Relaxed structures from a DFT study of interstitial Au in Ta2O5 (C2/c)

They can include metastable forms and reference structures, such as a clean host or a free molecule. Learned potentials proposed many of the starting structures, and made any amorphous part.

A periodic cell (AuO50Ta20, charge +3), relaxed in r2SCAN:
71
Lattice="6.4114 -7.3006 0.0282 -7.7548 -2.4335 5.341 -5.068 -7.3006 -5.3974" pbc="T T T"
Ta -0.829 -13.461 -4.116
O -5.416 -6.795 -4.063
Ta -3.606 -10.937 -4.005
Ta -3.607 -6.296 -3.842
O -1.819 -14.974 -3.368
O -1.773 -10.082 -3.416
O -4.273 -9.444 -2.879
O 2.019 -11.87 -2.818
O -0.765 -12.402 -2.61
O -7.183 -10.04 -2.554
O -0.835 -7.533 -2.569
O -3.253 -11.808 -2.048
O 3.161 -9.413 -2.013
O -3.321 -6.931 -1.997
Ta -7.83 -8.554 -1.475
Ta -1.394 -10.931 -1.423
O -6.076 -7.809 -1.385
Ta -1.417 -6.006 -1.438
Ta -4.131 -13.344 -1.341
O 0.369 -10.183 -1.333
Ta -4.321 -8.562 -1.259
O 0.341 -5.325 -1.341
Ta 2.088 -6.094 -1.208
O -6.098 -12.724 -1.141
Ta 2.123 -10.86 -1.117
O -2.505 -14.283 -0.725
O -8.869 -11.82 -0.74
O -2.454 -9.403 -0.701
O 3.912 -7.021 -0.674
O -2.448 -4.496 -0.688
O -4.997 -10.048 -0.187
O -4.954 -5.163 -0.243
O 1.448 -2.729 -0.197
O 1.401 -7.598 -0.149
O -5.029 -14.828 -0.045
O -8.057 -14.449 -0.039
O -1.35 -11.937 0.098
O -7.865 -9.47 0.124
O -1.424 -7.008 0.119
O -1.415 -2.177 0.179
O -3.776 -12.402 0.62
O -10.395 -10.112 0.618
O -3.954 -7.67 0.648
O 2.407 -5.252 0.698
O -3.956 -2.778 0.673
Au -6.105 -13.364 0.803
Ta -8.578 -10.936 1.219
Ta -2.069 -8.486 1.202
O -6.764 -6.859 1.247
Ta -8.528 -6.086 1.244
O -0.338 -9.276 1.338
Ta -5.023 -6.143 1.324
Ta -2.056 -3.699 1.261
Ta 1.411 -8.544 1.444
O -0.312 -4.407 1.417
O -6.745 -11.609 1.487
Ta -4.821 -10.826 1.48
O -3.105 -10.044 2.014
O -9.599 -7.623 1.972
O -3.136 -5.222 1.956
O -5.648 -4.617 2.436
O -5.663 -9.428 2.503
O 0.734 -7.021 2.536
O -2.065 -7.531 2.781
O -8.484 -5.132 2.808
O -4.666 -6.968 3.29
O -4.64 -2.096 3.342
Ta -2.935 -6.107 3.809
Ta -2.738 -10.947 3.98
O -0.985 -10.217 4.036
Ta -5.641 -3.672 4.002

A periodic cell (AuO50Ta20, charge +1), relaxed in r2SCAN:
71
Lattice="6.4114 -7.3006 0.0282 -7.7548 -2.4335 5.341 -5.068 -7.3006 -5.3974" pbc="T T T"
Ta -0.757 -13.395 -4.101
O -5.412 -6.821 -4.068
Ta -3.678 -10.974 -3.978
Ta -3.646 -6.085 -3.974
O -1.82 -14.937 -3.388
O -1.812 -10.133 -3.377
O -4.299 -9.48 -2.857
O 2.072 -11.892 -2.833
O -7.192 -9.962 -2.635
O -0.82 -7.571 -2.582
O -0.789 -12.452 -2.521
O -3.31 -11.824 -2.02
O 3.089 -9.361 -1.979
O -3.301 -6.95 -2.016
Ta -7.893 -8.442 -1.558
O -6.072 -7.786 -1.515
O -6.097 -12.632 -1.353
Ta -1.472 -10.947 -1.418
Ta -1.478 -6.067 -1.427
Ta -4.333 -13.371 -1.325
Ta 2.082 -10.91 -1.276
O 0.298 -10.226 -1.345
Ta -4.306 -8.491 -1.302
O 0.32 -5.383 -1.339
Ta 2.115 -6.032 -1.182
O -2.509 -14.226 -0.736
O -8.922 -11.886 -0.705
O -2.484 -9.392 -0.703
O -2.478 -4.509 -0.71
O 3.946 -6.928 -0.649
O -4.986 -14.868 -0.179
O -4.974 -5.133 -0.186
O -4.998 -9.971 -0.129
O -7.881 -9.729 -0.104
O 1.433 -7.569 -0.133
O 1.408 -2.697 -0.145
O -1.471 -7.028 0.138
O -1.439 -2.128 0.131
O -7.838 -14.321 0.159
O -1.47 -11.897 0.154
O -3.981 -12.511 0.669
O -10.358 -10.072 0.655
O -3.973 -7.62 0.66
O 2.452 -5.209 0.708
O -3.973 -2.778 0.655
Au -6.989 -8.318 1.033
Ta -8.583 -11.078 1.246
Ta -8.599 -6.056 1.229
Ta -2.103 -3.615 1.205
O -0.376 -9.258 1.318
Ta -2.141 -8.529 1.25
O -0.361 -4.4 1.32
O -6.763 -11.67 1.354
Ta -4.974 -10.996 1.42
Ta 1.39 -8.559 1.418
Ta -4.816 -5.974 1.431
O -6.698 -6.436 1.647
O -3.158 -10.068 1.991
O -9.61 -7.617 1.978
O -3.086 -5.194 2.007
O 0.719 -7.03 2.512
O -5.539 -4.461 2.509
O -5.632 -9.467 2.572
O -2.125 -7.571 2.826
O -8.635 -5.112 2.804
O -4.613 -6.949 3.37
O -4.647 -2.039 3.351
Ta -2.789 -10.884 3.932
O -1.016 -10.207 4.016
Ta -2.779 -6.084 3.974
Ta -5.645 -3.603 4.113

A periodic cell (AuO50Ta20, charge +2, atomic moments summing to 0.9 μB), relaxed in r2SCAN:
71
Lattice="6.4114 -7.3006 0.0282 -7.7548 -2.4335 5.341 -5.068 -7.3006 -5.3974" pbc="T T T"
Ta -0.823 -13.467 -4.125
O -5.414 -6.8 -4.068
Ta -3.608 -10.952 -3.998
Ta -3.615 -6.229 -3.885
O -1.807 -14.976 -3.377
O -1.772 -10.084 -3.409
O -4.281 -9.463 -2.874
O 2.093 -11.968 -2.704
O -0.758 -12.412 -2.612
O -7.179 -10.03 -2.553
O -0.84 -7.532 -2.548
O -3.256 -11.821 -2.043
O 3.154 -9.411 -2.001
O -3.298 -6.958 -2.01
Ta -7.842 -8.53 -1.47
Ta -1.411 -10.942 -1.43
O 0.361 -10.205 -1.35
O -6.075 -7.806 -1.385
Ta -1.426 -6.018 -1.422
Ta -4.198 -13.349 -1.331
O -6.082 -12.702 -1.34
Ta -4.31 -8.536 -1.281
O 0.341 -5.34 -1.34
Ta 2.104 -6.075 -1.23
Ta 2.122 -10.877 -1.125
O -2.49 -14.273 -0.726
O -8.86 -11.819 -0.735
O -2.453 -9.409 -0.709
O 3.926 -7.012 -0.675
O -2.444 -4.502 -0.67
O -4.979 -10.04 -0.189
O 1.423 -7.596 -0.155
O -4.965 -5.143 -0.177
O 1.456 -2.724 -0.181
O -4.994 -14.84 -0.081
O -8.006 -14.449 -0.043
O -1.372 -11.933 0.104
O -7.89 -9.446 0.121
O -1.429 -7.019 0.13
O -1.417 -2.173 0.169
O -3.823 -12.44 0.623
O -10.404 -10.106 0.624
O -3.953 -7.673 0.645
O 2.429 -5.247 0.699
O -3.945 -2.783 0.69
Au -6.252 -13.339 0.902
Ta -8.611 -10.913 1.229
Ta -2.082 -8.514 1.207
Ta -8.529 -6.102 1.23
O -0.335 -9.279 1.327
O -6.764 -6.862 1.263
Ta -2.062 -3.685 1.266
Ta -4.849 -10.865 1.449
Ta 1.416 -8.543 1.431
Ta -5.015 -6.157 1.36
O -0.312 -4.402 1.378
O -6.767 -11.458 1.496
O -3.104 -10.071 1.999
O -9.576 -7.63 1.97
O -3.134 -5.222 1.961
O -5.606 -9.404 2.503
O 0.755 -7.036 2.534
O -5.655 -4.624 2.463
O -2.093 -7.563 2.78
O -8.496 -5.141 2.795
O -4.651 -6.953 3.31
O -4.637 -2.099 3.34
Ta -2.865 -6.067 3.81
Ta -2.751 -10.952 3.963
O -0.993 -10.226 4.026
Ta -5.642 -3.663 4.016

A periodic cell (AuO50Ta20, charge +4, atomic moments summing to 0.9 μB), relaxed in r2SCAN:
71
Lattice="6.4114 -7.3006 0.0282 -7.7548 -2.4335 5.341 -5.068 -7.3006 -5.3974" pbc="T T T"
Ta -0.803 -13.454 -4.102
O -5.396 -6.795 -4.065
Ta -3.596 -10.901 -4.011
Ta -3.581 -6.324 -3.854
O -1.796 -14.965 -3.379
O -1.754 -10.077 -3.403
O 2.05 -11.86 -2.868
O -4.26 -9.416 -2.904
O -0.759 -12.417 -2.579
O -7.164 -10.035 -2.575
O -0.801 -7.533 -2.581
O -3.255 -11.803 -2.073
O 3.142 -9.37 -2.012
O -3.3 -6.927 -2.006
Ta -7.805 -8.555 -1.49
Ta -4.099 -13.368 -1.418
Ta -1.395 -10.917 -1.439
O -6.062 -7.8 -1.382
Ta -1.398 -6.01 -1.449
O 0.374 -10.207 -1.327
Ta -4.307 -8.558 -1.264
O 0.353 -5.306 -1.328
O -6.066 -12.75 -1.196
Ta 2.147 -10.86 -1.155
Ta 2.091 -6.073 -1.166
O -8.841 -11.811 -0.758
O -2.497 -14.278 -0.74
O -2.442 -9.38 -0.716
O 3.966 -6.953 -0.68
O -2.441 -4.494 -0.712
O -4.956 -5.165 -0.265
O -4.979 -10.045 -0.202
O 1.449 -7.602 -0.169
O 1.47 -2.724 -0.22
O -5.003 -14.875 -0.101
O -7.928 -14.33 0.064
O -1.504 -11.918 0.108
O -7.842 -9.47 0.114
O -1.405 -6.992 0.122
O -1.404 -2.156 0.161
O -3.948 -12.47 0.65
O -10.366 -10.128 0.601
O -3.939 -7.661 0.645
O -3.936 -2.793 0.649
Au -6.042 -13.397 0.722
O 2.472 -5.216 0.68
Ta -8.545 -10.939 1.205
Ta -2.043 -8.473 1.188
Ta -8.523 -6.104 1.246
Ta -2.027 -3.679 1.23
O -0.319 -9.282 1.31
O -6.766 -6.839 1.251
Ta -5.013 -6.131 1.298
O -6.716 -11.656 1.441
Ta 1.435 -8.576 1.425
O -0.288 -4.396 1.392
Ta -4.846 -10.73 1.512
O -3.106 -5.22 1.945
O -3.092 -10.044 1.995
O -9.588 -7.64 1.955
O -5.62 -4.614 2.418
O -5.69 -9.361 2.488
O 0.742 -7.019 2.461
O -2.062 -7.555 2.793
O -8.514 -5.127 2.794
O -4.63 -6.955 3.317
O -4.623 -2.087 3.317
Ta -2.931 -6.087 3.755
Ta -2.719 -10.918 3.965
O -0.964 -10.215 4.018
Ta -5.619 -3.672 3.986

A periodic cell (AuO50Ta20, charge +5), relaxed in r2SCAN:
71
Lattice="6.4114 -7.3006 0.0282 -7.7548 -2.4335 5.341 -5.068 -7.3006 -5.3974" pbc="T T T"
Ta -0.793 -13.456 -4.075
O -5.388 -6.8 -4.06
Ta -3.596 -10.872 -4.008
Ta -3.572 -6.357 -3.84
O -1.782 -14.958 -3.373
O -1.755 -10.077 -3.379
O 2.044 -11.848 -2.912
O -4.259 -9.397 -2.912
O -7.159 -10.04 -2.584
O -0.793 -7.54 -2.583
O -0.765 -12.432 -2.541
O -3.267 -11.805 -2.091
O 3.116 -9.339 -2.001
O -3.303 -6.926 -1.998
Ta -4.074 -13.393 -1.472
Ta -7.794 -8.574 -1.491
Ta -1.408 -10.917 -1.435
O -6.061 -7.802 -1.366
Ta -1.39 -6.019 -1.446
O 0.366 -10.231 -1.304
O 0.355 -5.299 -1.301
O -6.05 -12.764 -1.225
Ta 2.151 -10.862 -1.173
Ta -4.309 -8.568 -1.249
Ta 2.091 -6.061 -1.128
O -8.838 -11.819 -0.76
O -2.507 -14.288 -0.741
O -2.442 -9.37 -0.71
O 4.002 -6.903 -0.67
O -2.442 -4.495 -0.721
O -4.96 -5.174 -0.281
O -4.97 -10.056 -0.197
O 1.479 -7.6 -0.164
O 1.47 -2.722 -0.231
O -5.01 -14.902 -0.13
O -1.652 -11.92 0.118
O -7.831 -9.482 0.118
O -1.404 -6.988 0.133
O -7.771 -14.207 0.181
O -1.401 -2.141 0.157
O -10.357 -10.139 0.591
O -3.933 -2.806 0.635
Au -5.996 -13.406 0.66
O -4.151 -12.555 0.695
O -3.94 -7.66 0.656
O 2.544 -5.172 0.671
Ta -8.54 -10.949 1.202
Ta -2.037 -8.469 1.19
Ta -2.006 -3.665 1.206
O -0.316 -9.294 1.298
O -6.78 -6.832 1.264
Ta -8.528 -6.128 1.255
Ta -5.019 -6.127 1.281
O -6.705 -11.695 1.414
Ta 1.439 -8.608 1.42
O -0.275 -4.394 1.383
Ta -4.88 -10.67 1.551
O -3.086 -5.221 1.948
O -3.101 -10.047 1.993
O -9.595 -7.661 1.955
O 0.737 -7.02 2.412
O -5.607 -4.615 2.405
O -5.725 -9.311 2.49
O -2.067 -7.578 2.817
O -8.553 -5.128 2.787
O -4.617 -6.948 3.338
O -4.62 -2.085 3.307
Ta -2.943 -6.076 3.71
Ta -2.715 -10.898 3.959
O -0.958 -10.218 4.004
Ta -5.615 -3.678 3.979

A periodic cell (AuO50Ta20, charge +3), relaxed in r2SCAN:
71
Lattice="6.4114 -7.3006 0.0282 -7.7548 -2.4335 5.341 -5.068 -7.3006 -5.3974" pbc="T T T"
Ta -0.783 -13.39 -4.091
Au -5.411 -9.006 -4.051
Ta -3.385 -11.012 -3.954
O -5.384 -6.978 -4.043
Ta -3.539 -6.039 -3.95
O -1.782 -14.952 -3.386
O -1.697 -10.131 -3.395
O 2.007 -11.93 -2.861
O -3.964 -9.32 -2.773
O -7.384 -10.047 -2.555
O -0.788 -12.459 -2.522
O -0.792 -7.561 -2.52
O -3.277 -11.792 -2.01
O 3.095 -9.406 -2.041
O -3.289 -6.876 -1.957
O -6.086 -12.653 -1.393
Ta -1.433 -10.91 -1.375
Ta -7.897 -8.482 -1.428
O -6.065 -7.844 -1.409
Ta -1.416 -6.048 -1.409
Ta -4.317 -13.338 -1.277
Ta 2.086 -10.949 -1.298
O 0.332 -10.218 -1.332
Ta 2.117 -6.092 -1.308
O 0.343 -5.34 -1.291
Ta -4.263 -8.369 -1.092
O -2.474 -14.234 -0.698
O -8.83 -11.787 -0.734
O -2.426 -9.357 -0.655
O 3.96 -6.886 -0.715
O -2.467 -4.487 -0.694
O -4.97 -14.873 -0.172
O -4.969 -10.008 -0.222
O 1.459 -7.589 -0.17
O -4.959 -5.164 -0.162
O 1.628 -2.762 -0.144
O -1.786 -2.022 0.067
O -7.829 -14.343 0.176
O -1.421 -11.884 0.18
O -7.861 -9.414 0.158
O -1.429 -6.96 0.207
O -3.96 -12.509 0.652
O -10.38 -10.083 0.653
O -3.955 -7.639 0.721
O 2.463 -5.293 0.725
O -4.064 -2.83 0.701
Ta -8.508 -10.924 1.224
Ta -8.531 -6.073 1.22
O -6.768 -11.695 1.28
Ta -5.019 -10.976 1.342
Ta -2.053 -8.475 1.274
O -6.781 -6.846 1.315
Ta -2.395 -3.716 1.26
O -0.33 -9.246 1.379
Ta 1.416 -8.463 1.442
Ta -5.053 -6.081 1.437
O -0.349 -3.779 1.352
O -3.148 -10.057 1.944
O -9.563 -7.644 1.965
O -3.132 -5.289 2.004
O -5.658 -9.462 2.463
O 0.759 -6.957 2.506
O -5.637 -4.568 2.506
O -8.549 -5.146 2.805
O -2.109 -7.592 2.883
O -4.635 -6.94 3.374
O -4.681 -2.026 3.387
Ta -2.846 -10.832 3.745
Ta -2.79 -6.087 3.989
O -1.041 -10.317 4.074
Ta -5.61 -3.608 4.086

A periodic cell (AuO50Ta20, charge +2, atomic moments summing to 0.9 μB), relaxed in r2SCAN:
71
Lattice="6.4114 -7.3006 0.0282 -7.7548 -2.4335 5.341 -5.068 -7.3006 -5.3974" pbc="T T T"
Ta -0.791 -13.523 -4.31
O -5.397 -6.833 -4.13
Ta -3.617 -11.029 -4.002
Ta -3.588 -6.14 -4.019
O -1.778 -14.981 -3.404
O -1.807 -10.093 -3.401
O -4.299 -9.492 -2.896
O -0.942 -12.4 -2.757
O 2.089 -11.934 -2.748
O -7.169 -10.042 -2.587
O -0.777 -7.591 -2.552
O -3.294 -11.815 -2.033
O 3.155 -9.379 -2.025
O -3.281 -6.991 -2.03
Au -5.864 -5.859 -1.574
Ta -1.472 -10.89 -1.465
Ta -7.952 -8.612 -1.485
O -6.043 -12.647 -1.351
Ta -1.463 -6.094 -1.438
O 0.312 -5.366 -1.395
Ta -4.275 -13.36 -1.291
O 0.348 -10.259 -1.345
Ta -4.25 -8.599 -1.311
O -6.107 -7.95 -1.327
Ta 2.049 -6.112 -1.291
Ta 2.191 -10.803 -1.201
O -2.446 -14.285 -0.721
O -8.866 -11.84 -0.722
O -2.448 -9.392 -0.72
O 3.946 -6.992 -0.733
O -2.431 -4.503 -0.724
O -4.957 -14.873 -0.177
O -4.945 -10.077 -0.228
O 1.427 -7.613 -0.188
O 1.427 -2.74 -0.162
O -4.778 -5.096 -0.006
O -7.838 -14.366 0.085
O -1.444 -11.943 0.058
O -7.884 -9.498 0.117
O -1.459 -7.036 0.139
O -1.432 -2.18 0.107
O -10.369 -10.104 0.629
O 2.432 -5.26 0.62
O -3.931 -12.54 0.658
O -3.959 -7.695 0.66
O -3.936 -2.767 0.662
Ta -8.5 -11.007 1.232
Ta -8.522 -6.14 1.196
Ta -2.081 -3.704 1.239
O -6.731 -11.71 1.316
O -0.342 -9.267 1.313
Ta -2.113 -8.531 1.279
O -6.72 -6.813 1.272
O -0.324 -4.42 1.326
Ta -4.959 -10.98 1.37
Ta 1.405 -8.525 1.423
Ta -4.929 -6.208 1.543
O -9.567 -7.656 1.939
O -3.121 -10.098 1.963
O -3.096 -5.232 2.016
O -5.645 -9.478 2.46
O 0.775 -7.038 2.53
O -5.643 -4.641 2.525
O -2.093 -7.574 2.835
O -8.495 -5.152 2.754
O -4.644 -2.119 3.324
O -4.611 -6.993 3.367
Ta -2.711 -10.971 3.894
O -0.98 -10.215 4.011
Ta -2.733 -6.051 3.953
Ta -5.643 -3.693 4.091

A periodic cell (AuO50Ta20, charge +2, atomic moments summing to 0.9 μB), relaxed in r2SCAN:
71
Lattice="6.4114 -7.3006 0.0282 -7.7548 -2.4335 5.341 -5.068 -7.3006 -5.3974" pbc="T T T"
Ta -0.75 -13.37 -4.108
Ta -3.685 -10.974 -3.961
O -5.414 -6.821 -4.033
Ta -3.64 -6.096 -3.971
O -1.813 -14.941 -3.413
O -1.825 -10.13 -3.363
O 2.122 -11.884 -2.841
O -4.324 -9.468 -2.847
O -7.168 -9.971 -2.654
O -0.798 -7.55 -2.607
O -0.79 -12.457 -2.514
O -3.306 -11.831 -2.011
O 3.081 -9.332 -1.978
O -3.299 -6.956 -2.017
Ta -7.937 -8.477 -1.645
O -6.076 -12.645 -1.357
Ta -1.47 -10.951 -1.416
O 0.298 -10.226 -1.363
Ta -1.473 -6.075 -1.424
Ta -4.321 -13.389 -1.32
Ta 2.081 -10.905 -1.278
Ta -4.285 -8.507 -1.284
O -6.125 -7.819 -1.342
O 0.316 -5.364 -1.329
Ta 2.105 -5.999 -1.177
O -2.464 -14.262 -0.702
O -8.926 -11.885 -0.709
O -2.494 -9.389 -0.701
O 3.931 -6.906 -0.655
O -2.472 -4.509 -0.722
O -4.973 -14.88 -0.178
O 1.424 -7.564 -0.16
O -4.976 -5.126 -0.193
O -4.981 -9.991 -0.129
O -7.851 -9.745 -0.115
O 1.398 -2.697 -0.131
O -1.473 -7.033 0.138
O -1.441 -2.118 0.132
O -7.828 -14.31 0.165
O -1.454 -11.886 0.169
O -10.347 -10.073 0.646
O -3.975 -2.775 0.643
O -3.977 -12.514 0.676
O -3.979 -7.613 0.67
O 2.444 -5.201 0.704
Au -6.959 -8.35 1.002
Ta -8.588 -11.092 1.239
Ta -2.094 -3.623 1.177
O -6.767 -11.679 1.35
O -0.387 -9.264 1.303
Ta -2.148 -8.525 1.261
Ta -8.617 -6.005 1.255
O -0.36 -4.41 1.318
Ta -4.981 -11.002 1.426
Ta 1.371 -8.559 1.382
Ta -4.813 -5.957 1.429
O -6.699 -6.491 1.644
O -3.179 -10.054 2.003
O -9.548 -7.628 1.956
O -3.091 -5.185 2.007
O -5.696 -9.419 2.52
O 0.743 -7.044 2.513
O -5.577 -4.476 2.505
O -2.12 -7.565 2.832
O -8.631 -5.089 2.825
O -4.654 -2.063 3.333
O -4.609 -6.941 3.374
Ta -2.801 -10.852 3.946
O -1.023 -10.191 4.026
Ta -2.77 -6.075 3.97
Ta -5.667 -3.621 4.116

A periodic cell (AuO120Ta48, charge +3), relaxed in r2SCAN:
169
Lattice="-12.8228 0 -0.0563 -3.7247 7.3006 -10.7666 -3.7247 -7.3006 -10.7666" pbc="T T T"
O -17.829 -0.358 -20.904
O -7.774 0.524 -20.181
Ta -18.777 1.01 -20.013
O -10.59 -0.376 -19.536
O -13.08 0.264 -19.023
O -16.011 -0.243 -18.757
O -12.076 -2.086 -18.163
O -18.513 0.384 -18.171
Ta -10.228 -1.223 -17.572
Ta -16.584 1.275 -17.608
O -8.46 -0.487 -17.498
Ta -13.047 1.232 -17.46
O -14.831 1.965 -17.526
Ta -6.71 -1.241 -17.365
O -17.672 -2.077 -16.873
O -11.245 0.343 -16.864
O -17.64 2.793 -16.87
O -7.395 -2.734 -16.328
O -13.77 -0.258 -16.348
O -7.317 2.163 -16.299
O -16.627 0.273 -16.054
O -10.231 -2.163 -15.995
O -10.217 2.692 -16.047
O -12.754 -2.766 -15.479
O -6.333 -0.356 -15.462
O -12.718 2.08 -15.503
Ta -10.943 -3.653 -14.888
Ta -17.299 -1.214 -14.943
Ta -10.888 1.196 -14.908
Ta -17.261 3.603 -14.902
O -9.166 -4.396 -14.821
O -15.533 -1.937 -14.788
Ta -13.761 -1.188 -14.771
O -9.111 0.49 -14.822
O -15.503 2.897 -14.839
Ta -13.725 3.622 -14.784
Ta -7.417 -3.689 -14.742
Ta -7.343 1.194 -14.714
O -5.521 -2.781 -14.151
O -11.911 -0.341 -14.171
O -11.908 4.522 -14.183
O -5.489 2.083 -14.137
O -14.434 5.13 -13.682
O -14.451 -4.591 -13.63
O -8.021 -2.164 -13.633
O -14.412 0.291 -13.638
O -8.004 2.703 -13.618
O -17.279 -5.102 -13.385
O -17.313 -0.274 -13.359
O -10.916 -2.688 -13.326
O -10.891 2.175 -13.346
O -17.299 4.586 -13.347
O -7.049 -4.526 -12.807
O -13.403 -2.067 -12.82
O -6.989 0.347 -12.778
O -13.396 2.796 -12.812
O -6.991 5.212 -12.785
Ta -5.308 -3.659 -12.305
Ta -11.546 3.697 -12.254
Ta -11.573 -6.127 -12.243
Ta -11.522 -1.162 -12.201
Ta -5.141 1.239 -12.189
O -16.193 1.949 -12.161
Ta -5.151 6.091 -12.188
O -9.822 -5.362 -12.126
Ta -14.264 -3.616 -12.121
Ta -8.003 -1.2 -12.061
O -9.763 -0.456 -12.134
Ta -14.407 1.272 -12.076
O -9.776 4.389 -12.141
Ta -14.441 6.063 -12.113
Ta -8.073 -6.11 -11.989
Ta -8.001 3.666 -12.046
O -16.225 -2.986 -11.913
O -12.634 -4.538 -11.492
O -6.16 -2.078 -11.461
O -12.581 0.355 -11.47
O -6.168 2.777 -11.452
O -12.585 5.224 -11.488
O -15.096 -0.248 -10.951
O -15.095 4.594 -10.964
O -8.658 -2.702 -10.944
O -8.685 2.174 -10.924
O -8.738 6.991 -10.93
O -15.158 -5.077 -10.808
O -5.358 -4.706 -10.758
O -11.489 -2.178 -10.672
O -11.545 2.74 -10.659
O -11.595 -7.041 -10.645
O -5.137 0.274 -10.611
O -5.153 5.141 -10.608
O -7.725 -5.258 -10.083
O -13.912 -2.653 -10.139
O -7.677 -0.334 -10.083
O -14.073 2.105 -10.12
O -7.666 4.519 -10.091
Au -16.232 -3.611 -9.956
Ta -12.198 1.277 -9.558
Ta -5.88 -6.163 -9.512
O -10.46 -4.368 -9.455
Ta -12.235 -3.629 -9.501
Ta -5.931 -1.147 -9.494
Ta -5.82 3.635 -9.505
Ta -12.212 6.037 -9.534
Ta -8.695 -3.663 -9.368
O -10.459 0.5 -9.442
O -4.046 2.931 -9.403
Ta -15.1 3.643 -9.38
O -10.466 5.318 -9.415
O -4.06 -1.849 -9.254
Ta -14.967 -1.065 -9.326
Ta -8.701 1.251 -9.334
Ta -8.693 6.029 -9.341
O -13.293 -5.189 -8.777
O -6.827 -2.77 -8.788
O -13.234 -0.301 -8.768
O -6.854 2.099 -8.76
O -13.262 4.532 -8.801
O -9.344 -2.151 -8.26
O -3.02 -4.554 -8.188
O -2.949 0.336 -8.212
O -9.38 2.727 -8.233
O -2.929 5.178 -8.221
O -5.825 -5.115 -7.995
O -12.232 2.196 -7.964
O -12.21 -2.683 -7.934
O -5.852 -0.24 -7.914
O -5.836 4.591 -7.926
O -8.325 -4.512 -7.422
O -14.732 -2.08 -7.418
O -8.343 0.364 -7.399
O -14.76 2.8 -7.425
Ta -6.497 -3.637 -6.839
Ta -12.889 -1.193 -6.794
Ta -6.524 1.275 -6.8
Ta -12.923 3.679 -6.842
O -4.708 -2.921 -6.716
Ta -9.35 -1.196 -6.687
O -11.121 -0.478 -6.739
O -4.734 1.96 -6.71
O -11.154 4.408 -6.739
Ta -2.964 1.276 -6.602
Ta -9.39 3.688 -6.65
Ta -2.939 -3.551 -6.487
O -7.502 -2.082 -6.095
O -13.927 0.353 -6.101
O -7.544 2.799 -6.073
O -10.009 -2.712 -5.58
O -3.607 -0.265 -5.525
O -10.045 2.173 -5.544
O -12.922 2.707 -5.278
O -12.9 -2.163 -5.24
O -6.512 0.287 -5.24
O -2.595 -2.766 -4.677
O -9.013 -0.351 -4.728
O -2.618 2.098 -4.685
Ta -7.149 -1.245 -4.171
Ta -13.567 1.194 -4.174
O -5.385 -1.943 -4.052
O -11.807 0.484 -4.07
Ta -10.02 1.166 -4.004
Ta -3.627 -1.182 -3.922
O -1.783 -0.331 -3.361
O -8.225 2.089 -3.387
O -4.324 0.286 -2.841
O -7.18 -0.289 -2.573
O -9.707 0.344 -2.038
O -12.477 -0.489 -1.392
O -2.501 0.296 -0.69
